Relaxed point defects in La2O3 (P-3m1)

Each is one defect in a periodic cell, named by the atoms that it adds and removes. Nearby atoms may have rearranged, and its site needn't be the most stable one. Unless it was free, the lattice is the bulk crystal's, which may come from another functional.

O in place of one La atom (La23O37, charge -4, atomic moments summing to 0.9 μB), loosely relaxed in r2SCAN:
60
Lattice="7.8708 0 -6.1262 -3.9354 6.8163 -6.1262 3.9354 6.8163 6.1262" pbc="T T T"
O 1.933 5.659 -8.303
O 5.947 5.645 -8.204
La 1.917 7.92 -7.659
La 5.957 7.922 -7.659
La 3.908 4.522 -7.586
O 3.937 9.09 -7.464
O -0.003 6.8 -6.154
O 5.427 3.559 -6.102
O 3.86 6.583 -6.024
O 6.143 10.276 -6.021
La 3.935 9.081 -4.789
La 3.968 2.261 -4.551
La 5.853 5.582 -4.624
La 1.95 5.697 -4.608
La 7.868 9.067 -4.607
La -0.061 9.181 -4.62
La 6.012 12.505 -4.626
La -1.973 5.712 -4.548
O 5.866 7.932 -4.031
O 1.971 7.997 -4.03
O 3.972 11.33 -4.037
O 5.789 1.062 -3.857
O 0.002 4.539 -3.945
O 3.863 4.524 -3.852
O 7.862 4.681 -3.857
O -1.845 7.891 -3.856
O 7.922 11.308 -3.853
O 0.002 2.268 -2.384
O 1.904 5.722 -2.18
O 5.901 5.719 -2.174
O 7.864 9.014 -2.181
O 0.037 9.069 -2.169
O 3.938 9.087 -2.24
O 2.039 12.53 -2.185
O 3.882 2.254 -2.077
O 9.855 5.739 -2.073
La 3.927 4.581 -1.459
La 7.873 4.609 -1.535
La 1.987 7.959 -1.545
La 5.889 7.96 -1.544
La 0.039 11.349 -1.457
La 3.935 11.342 -1.546
La 1.89 1.141 -1.387
La 0.033 4.474 -1.39
La 9.882 8.018 -1.387
O 0.002 2.274 -0.314
O 3.964 6.893 -0.052
O 2.026 10.161 -0.051
O 5.817 10.213 -0.054
O 2.338 3.744 0.028
O 0.016 6.818 -0.031
O 7.862 6.827 -0.032
O 0.118 13.148 0.026
O 5.74 3.586 0.101
La 3.936 9.087 1.442
La 5.927 5.691 1.518
La 1.945 5.655 1.579
O 1.969 7.952 2.178
O 5.902 7.956 2.173
O 3.958 4.617 2.277

La in place of one O atom (La25O35, charge +1), loosely relaxed in r2SCAN:
60
Lattice="7.8708 0 -6.1262 -3.9354 6.8163 -6.1262 3.9354 6.8163 6.1262" pbc="T T T"
O 1.942 5.656 -8.364
O 5.89 5.734 -8.421
O 4.013 9.163 -8.323
La 3.927 4.571 -7.653
La 2.041 7.92 -7.738
La 5.827 7.884 -7.516
O 0.305 6.856 -6.255
O 3.948 6.823 -6.196
O 6.033 3.611 -6.147
O 5.914 9.945 -6.042
O -2.099 7.965 -4.806
La 0.044 8.993 -4.796
La 3.945 2.235 -4.697
La -1.951 5.477 -4.653
La 2.025 5.688 -4.693
La 5.929 5.697 -4.574
La 7.848 9.017 -4.575
La 3.929 9.076 -4.583
La 5.789 12.326 -4.62
La 7.919 2.657 -4.526
O 6.032 1.133 -4.234
O 0.016 4.573 -4.096
O 3.981 4.51 -4.021
O 1.999 7.961 -3.99
O 5.857 7.917 -3.886
O 7.845 11.216 -3.859
O 3.856 11.363 -3.899
O 8.025 4.829 -3.747
O -0.151 8.798 -2.411
O 4.015 2.263 -2.255
O 0.03 2.427 -2.309
O 2.021 5.713 -2.269
O 5.88 5.668 -2.163
O 3.901 9.119 -2.131
O 7.861 9.067 -2.067
O 1.843 12.496 -1.922
La 0.027 4.619 -1.581
La 3.948 4.551 -1.571
La 1.948 7.933 -1.582
La -0.043 10.969 -1.641
La 2.074 1.312 -1.531
La 5.858 7.94 -1.462
La 9.832 8.163 -1.508
La 3.925 11.397 -1.461
La 7.837 4.632 -1.365
O 9.975 5.663 -1.362
O 1.956 3.69 -0.113
O 5.907 3.398 -0.022
O 0.003 6.817 -0.016
O 3.93 6.805 0.043
O 1.842 10.025 -0.015
O 5.911 10.22 -0.012
O 7.573 6.767 0.104
La 2.046 5.748 1.364
La 3.951 9.066 1.49
La 5.834 5.715 1.584
O 3.864 4.464 2.16
O 5.931 7.975 2.21
O 1.985 7.903 2.258
La 3.93 6.817 6.106

La in place of one O atom (La25O35, charge +3, atomic moments summing to 1.4 μB), loosely relaxed in r2SCAN:
60
Lattice="7.8708 0 -6.1262 -3.9354 6.8163 -6.1262 3.9354 6.8163 6.1262" pbc="T T T"
O 5.849 5.636 -8.399
O 4.027 9.13 -8.398
O 1.977 5.608 -8.332
La 2.113 7.904 -7.658
La 5.835 7.849 -7.515
La 3.914 4.639 -7.413
O 0.339 6.839 -6.165
O 3.926 6.846 -6.18
O 5.72 10.073 -6.158
O 5.854 3.546 -6.149
O 7.778 6.852 -6.146
O 2.016 10.197 -6.095
O -2.166 7.795 -4.822
O 7.824 11.602 -4.847
La 0.034 9.009 -4.7
La 7.803 9.134 -4.72
La 4.016 2.255 -4.641
La 7.933 2.613 -4.573
La -1.759 5.477 -4.618
La 1.998 5.672 -4.565
La 3.853 9.096 -4.56
La 5.942 5.746 -4.531
La 5.592 12.33 -4.491
O 6.142 1.005 -4.385
O 3.972 4.55 -3.992
O 5.871 7.98 -3.956
O 0.115 4.378 -3.852
O 1.971 7.932 -3.909
O 7.979 4.776 -3.82
O 3.627 11.386 -3.719
O 7.713 9.4 -2.369
O 4.202 2.303 -2.277
O -0.165 8.834 -2.338
O 1.979 5.664 -2.155
O 5.911 5.721 -2.098
O 3.915 9.076 -2.143
O -0.012 2.058 -1.901
O 10.05 5.817 -1.939
La 9.49 8.189 -1.624
La 2.298 1.294 -1.474
La 0.028 4.512 -1.457
La 3.968 4.574 -1.54
La 1.958 7.896 -1.486
La 5.857 8.034 -1.532
La -0.022 10.988 -1.533
La 7.933 4.605 -1.449
La 3.885 11.306 -1.363
O 1.738 12.61 -1.312
La 11.675 6.859 -0.156
O 2.076 3.608 -0.019
O 7.754 6.844 -0.024
O 2.088 9.966 -0.003
O 5.935 10.165 0.018
O 3.921 6.825 0.12
La 5.83 5.694 1.355
La 2.1 5.743 1.596
La 3.983 8.959 1.622
O 4.014 4.475 2.243
O 1.867 8.015 2.215
O 6.02 7.876 2.283

La in place of one O atom (La25O35, charge +5), loosely relaxed in r2SCAN:
60
Lattice="7.8708 0 -6.1262 -3.9354 6.8163 -6.1262 3.9354 6.8163 6.1262" pbc="T T T"
O 3.922 6.81 -12.184
O 5.539 8.091 -9.753
La 3.935 9.092 -8.371
O 5.94 5.613 -8.26
O 1.794 5.703 -8.113
La 3.904 4.617 -7.591
La 6.289 7.606 -7.107
La 1.473 7.79 -7.106
O 3.887 7.237 -6.597
O 5.561 9.974 -6.595
O 2.357 10.053 -6.601
O 2.056 3.37 -6.068
O 5.9 3.424 -6.06
O -0.379 6.872 -6.053
La 7.869 2.273 -5.346
La 3.935 9.089 -4.697
La 4.001 2.325 -4.557
La 2.006 5.566 -4.58
La -2.048 5.712 -4.559
La 7.954 9.18 -4.577
La 6.132 5.505 -4.355
La -0.269 8.978 -4.352
La 5.94 12.783 -4.353
O 1.877 7.921 -4.219
O 5.978 7.894 -4.219
O 3.947 11.454 -4.218
O 0.026 4.559 -4.01
O 4.051 4.619 -3.918
O 7.746 11.424 -3.915
O 6.207 1.38 -3.626
O 7.93 4.163 -3.629
O 2.066 5.652 -2.243
O 3.935 9.087 -2.224
O 7.848 9.189 -2.241
O 1.891 12.425 -2.241
O 0.001 2.272 -2.105
O 3.858 2.273 -2.132
O 9.878 5.747 -2.131
O 6.009 5.817 -1.987
O 0.064 8.929 -1.986
La 1.934 1.055 -1.63
La 0.087 4.556 -1.633
La 9.786 8.023 -1.631
La 4.012 4.536 -1.465
La 2.096 7.855 -1.514
La 5.923 8.114 -1.515
La -0.048 11.298 -1.463
La 3.786 11.296 -1.515
La 7.978 5.055 -0.979
O 1.982 3.399 0.066
O 0.141 6.463 0.07
O 3.858 6.762 0.058
O 8.11 7.118 0.072
O 1.958 10.322 0.06
La 5.782 5.707 1.55
La 3.936 9.086 1.483
La 1.98 5.595 1.566
O 5.905 7.924 2.119
O 1.941 7.963 2.119
O 3.94 4.407 2.211

La in place of one O atom (La25O35, charge -1), loosely relaxed in r2SCAN:
60
Lattice="7.8708 0 -6.1262 -3.9354 6.8163 -6.1262 3.9354 6.8163 6.1262" pbc="T T T"
O 6.005 5.56 -8.366
O 1.899 5.552 -8.337
La 1.672 7.777 -7.801
La 6.196 7.784 -7.804
La 3.955 4.62 -7.646
La 3.938 9.086 -7.046
O 0.002 6.77 -6.256
O 2.035 3.43 -6.07
O 5.865 3.463 -6.134
O 7.843 13.572 -6.143
O 3.955 6.678 -6.041
O 6.015 10.315 -6.037
La -1.995 5.621 -4.651
La 3.899 2.326 -4.645
La 2.001 5.666 -4.596
La 5.852 5.717 -4.643
La 0.056 9.113 -4.647
La 7.864 9.124 -4.592
La 5.898 12.435 -4.642
La 7.871 2.275 -4.483
La 3.936 9.089 -4.22
O 5.804 1.078 -4.118
O 7.869 4.665 -4.113
O -1.87 7.894 -4.122
O 0.04 4.529 -4.007
O 3.942 4.549 -3.939
O 7.866 11.367 -3.939
O 1.989 7.899 -3.845
O 5.939 7.997 -3.84
O 3.88 11.371 -3.844
O 3.779 2.248 -2.235
O -0.002 2.274 -2.207
O 5.827 5.804 -2.212
O 9.892 5.832 -2.237
O 0.141 9.087 -2.217
O 1.995 5.632 -2.139
O 7.901 9.138 -2.14
O 1.91 12.499 -2.137
O 3.936 9.087 -1.903
La 7.866 4.89 -1.674
La 1.88 1.113 -1.464
La 0.064 4.482 -1.463
La 3.992 4.492 -1.519
La 9.861 8.039 -1.459
La -0.076 11.336 -1.523
La 1.972 7.869 -1.409
La 5.975 8.001 -1.407
La 3.859 11.397 -1.41
O 0.032 6.839 -0.13
O 7.834 6.844 -0.128
O 2.027 3.415 -0.011
O 5.776 3.461 0.085
O 3.925 6.749 0.059
O 1.911 10.268 0.05
La 2.03 5.686 1.479
La 5.874 5.658 1.534
La 3.935 9.087 1.485
O 5.871 7.926 2.124
O 1.959 7.994 2.122
O 3.933 4.534 2.184

La in place of one O atom (La25O35, charge -3), loosely relaxed in r2SCAN:
60
Lattice="7.8708 0 -6.1262 -3.9354 6.8163 -6.1262 3.9354 6.8163 6.1262" pbc="T T T"
O 6.046 5.67 -8.376
O 1.994 5.426 -8.341
La 1.417 7.66 -8.194
La 6.088 7.895 -7.716
La 4.042 4.639 -7.631
La 3.591 8.912 -7.022
O 5.981 3.604 -6.18
O -0.013 6.786 -6.155
O 2.023 3.421 -6.027
O 4.072 6.622 -6
O 6.087 10.279 -5.989
La 3.795 2.314 -4.664
La -1.961 5.707 -4.65
La 2.007 5.725 -4.66
La 0.09 9.12 -4.682
La 5.889 12.383 -4.652
La 5.896 5.67 -4.618
O 5.881 1.144 -4.494
La 7.906 2.319 -4.519
La 7.926 9.123 -4.542
La 4.082 9.03 -4.259
O -1.878 7.974 -4.071
O 0.04 4.552 -4.015
O 3.933 4.559 -3.979
O 7.913 4.655 -4.004
O 2.033 7.959 -3.863
O 3.903 11.232 -3.888
O 7.935 11.366 -3.923
O 6.052 7.953 -3.803
O 3.654 2.4 -2.263
O -0.01 2.283 -2.165
O 1.975 5.693 -2.212
O 5.849 5.786 -2.198
O 0.088 9.058 -2.221
O 9.844 5.793 -2.116
O 1.863 12.399 -2.132
O 7.945 9.126 -2.023
O 3.978 9.076 -1.925
La 7.839 4.754 -1.579
La 1.902 1.047 -1.547
La 0.073 4.523 -1.497
La 3.959 4.561 -1.516
La -0.07 11.312 -1.483
La 3.883 11.417 -1.465
La 1.972 7.9 -1.445
La 5.985 7.964 -1.38
La 9.896 8.011 -1.347
O 7.747 6.746 -0.09
O 0.056 6.872 -0.083
O 2.006 3.523 0.036
O 3.855 6.763 0.018
O 0.078 13.528 -0.049
O 5.685 3.607 0.07
O 1.908 10.213 0.058
La 2.04 5.697 1.535
La 3.885 9.13 1.48
La 5.942 5.655 1.582
O 5.738 7.946 2.08
O 3.917 4.539 2.228
O 1.978 7.981 2.221

La in place of one O atom (La25O35, charge +2, atomic moments summing to 2.1 μB), relaxed in r2SCAN:
60
Lattice="7.8708 0 -6.1262 -3.9354 6.8163 -6.1262 3.9354 6.8163 6.1262" pbc="T T T"
O 5.869 5.612 -8.404
O 4.013 9.141 -8.375
O 1.97 5.587 -8.316
La 2.089 7.901 -7.694
La 5.826 7.847 -7.586
La 3.922 4.621 -7.459
O 0.307 6.82 -6.158
O 3.948 6.835 -6.187
O 7.777 6.834 -6.162
O 5.725 10.055 -6.159
O 5.841 3.545 -6.117
O 2.021 10.244 -6.092
O 7.831 11.561 -4.778
O -2.117 7.826 -4.678
La 0.032 9.014 -4.706
La 7.801 9.131 -4.735
La 4.012 2.271 -4.634
La 7.882 2.57 -4.564
La -1.745 5.479 -4.631
La 2.007 5.676 -4.585
La 5.935 5.755 -4.552
La 3.863 9.096 -4.588
La 5.611 12.382 -4.494
O 6.023 1.059 -4.089
O 3.974 4.566 -3.982
O 5.873 7.986 -3.96
O 0.128 4.389 -3.872
O 1.972 7.932 -3.929
O 7.955 4.744 -3.845
O 3.67 11.382 -3.755
O 7.741 9.363 -2.367
O -0.135 8.852 -2.318
O 4.15 2.333 -2.228
O 1.985 5.672 -2.164
O 3.915 9.07 -2.16
O 5.918 5.736 -2.119
O 9.995 5.761 -1.979
O 0.012 2.128 -1.94
La 9.555 8.145 -1.64
La 2.267 1.285 -1.492
La 0.039 4.52 -1.457
La 3.978 4.595 -1.532
La 1.963 7.902 -1.495
La 5.873 8.037 -1.533
La -0.049 11.014 -1.549
La 7.918 4.6 -1.45
La 3.882 11.306 -1.378
O 1.759 12.58 -1.428
La 11.725 6.845 -0.076
O 2.058 3.614 -0.016
O 7.749 6.852 -0.003
O 2.109 9.971 -0.002
O 5.931 10.166 0.015
O 3.937 6.818 0.092
La 5.829 5.697 1.41
La 2.074 5.715 1.571
La 3.986 8.969 1.598
O 3.996 4.473 2.228
O 1.889 7.99 2.174
O 6.015 7.893 2.274

La in place of one O atom (La25O35, charge +4, atomic moments summing to 0.6 μB), relaxed in r2SCAN:
60
Lattice="7.8708 0 -6.1262 -3.9354 6.8163 -6.1262 3.9354 6.8163 6.1262" pbc="T T T"
O 3.916 6.813 -12.202
O 5.54 8.09 -9.742
La 3.938 9.098 -8.354
O 5.914 5.572 -8.235
O 1.792 5.687 -8.117
La 3.896 4.611 -7.584
La 6.304 7.607 -7.158
La 1.486 7.781 -7.119
O 3.889 7.213 -6.568
O 5.576 10.004 -6.565
O 2.345 10.069 -6.565
O 2.035 3.357 -6.076
O 5.893 3.414 -6.072
O -0.351 6.841 -6.069
La 7.875 2.274 -5.295
La 3.942 9.09 -4.707
La 1.985 5.573 -4.569
La 7.951 9.181 -4.589
La 4.003 2.314 -4.549
La -2.023 5.726 -4.528
La 6.123 5.511 -4.376
La 5.943 12.776 -4.359
La -0.261 8.967 -4.347
O 1.892 7.93 -4.218
O 5.98 7.892 -4.219
O 3.95 11.459 -4.212
O 0.025 4.533 -4.005
O 4.047 4.612 -3.934
O 7.752 11.424 -3.92
O 6.195 1.366 -3.62
O 7.926 4.179 -3.63
O 0.002 2.265 -2.166
O 2.092 5.631 -2.237
O 3.931 9.083 -2.234
O 7.843 9.184 -2.244
O 1.891 12.433 -2.241
O 3.856 2.271 -2.123
O 9.872 5.76 -2.132
O 6 5.822 -2.002
O 0.078 8.992 -1.967
La 1.926 1.063 -1.615
La 0.091 4.548 -1.626
La 9.795 8.038 -1.626
La 4.019 4.529 -1.465
La 2.079 7.845 -1.528
La 5.918 8.116 -1.52
La -0.053 11.319 -1.455
La 3.777 11.293 -1.506
La 7.97 5.062 -0.996
O 1.979 3.416 0.046
O 0.155 6.491 0.056
O 3.866 6.766 0.054
O 8.091 7.115 0.065
O 1.97 10.321 0.061
La 3.936 9.077 1.473
La 1.973 5.6 1.569
La 5.783 5.699 1.553
O 5.917 7.916 2.126
O 1.934 7.964 2.119
O 3.934 4.417 2.216

La in place of one O atom (La25O35, charge -2, atomic moments summing to 0.6 μB), loosely relaxed in r2SCAN:
60
Lattice="7.8708 0 -6.1262 -3.9354 6.8163 -6.1262 3.9354 6.8163 6.1262" pbc="T T T"
O 1.968 5.457 -8.366
O 6.033 5.614 -8.375
La 1.475 7.687 -8.049
La 6.125 7.846 -7.741
La 4.009 4.633 -7.648
La 3.695 8.96 -7.017
O 5.91 3.532 -6.155
O 0.012 6.78 -6.129
O 2.042 3.436 -6.048
O 4.041 6.625 -6.016
O 5.998 10.268 -6.017
La 3.842 2.355 -4.67
La 0.077 9.11 -4.653
La 5.9 12.405 -4.663
La -1.958 5.676 -4.645
La 2.01 5.713 -4.629
La 5.891 5.685 -4.625
La 7.915 9.121 -4.572
La 7.879 2.281 -4.514
O 5.828 1.105 -4.322
La 4.045 9.072 -4.227
O -1.882 7.947 -4.079
O 0.051 4.534 -4.003
O 3.944 4.573 -3.956
O 7.901 4.638 -4.05
O 7.906 11.365 -3.958
O 3.888 11.311 -3.875
O 2.035 7.949 -3.837
O 6.016 7.974 -3.823
O 3.7 2.366 -2.276
O -0.006 2.273 -2.19
O 1.982 5.676 -2.175
O 5.845 5.8 -2.203
O 9.861 5.797 -2.171
O 0.105 9.071 -2.205
O 7.932 9.132 -2.095
O 1.863 12.447 -2.129
O 3.97 9.095 -1.903
La 7.846 4.794 -1.613
La 1.894 1.088 -1.52
La 0.073 4.504 -1.482
La 3.975 4.541 -1.513
La -0.074 11.322 -1.491
La 3.866 11.425 -1.451
La 1.975 7.893 -1.427
La 5.992 7.977 -1.395
La 9.878 8.014 -1.41
O 7.795 6.793 -0.122
O 0.044 6.855 -0.101
O 2.024 3.47 0.007
O 3.896 6.748 0.044
O 0.022 13.549 -0.042
O 5.705 3.566 0.083
O 1.924 10.245 0.052
La 2.035 5.678 1.512
La 3.915 9.112 1.476
La 5.891 5.658 1.562
O 5.81 7.944 2.093
O 3.92 4.533 2.224
O 1.976 7.98 2.174
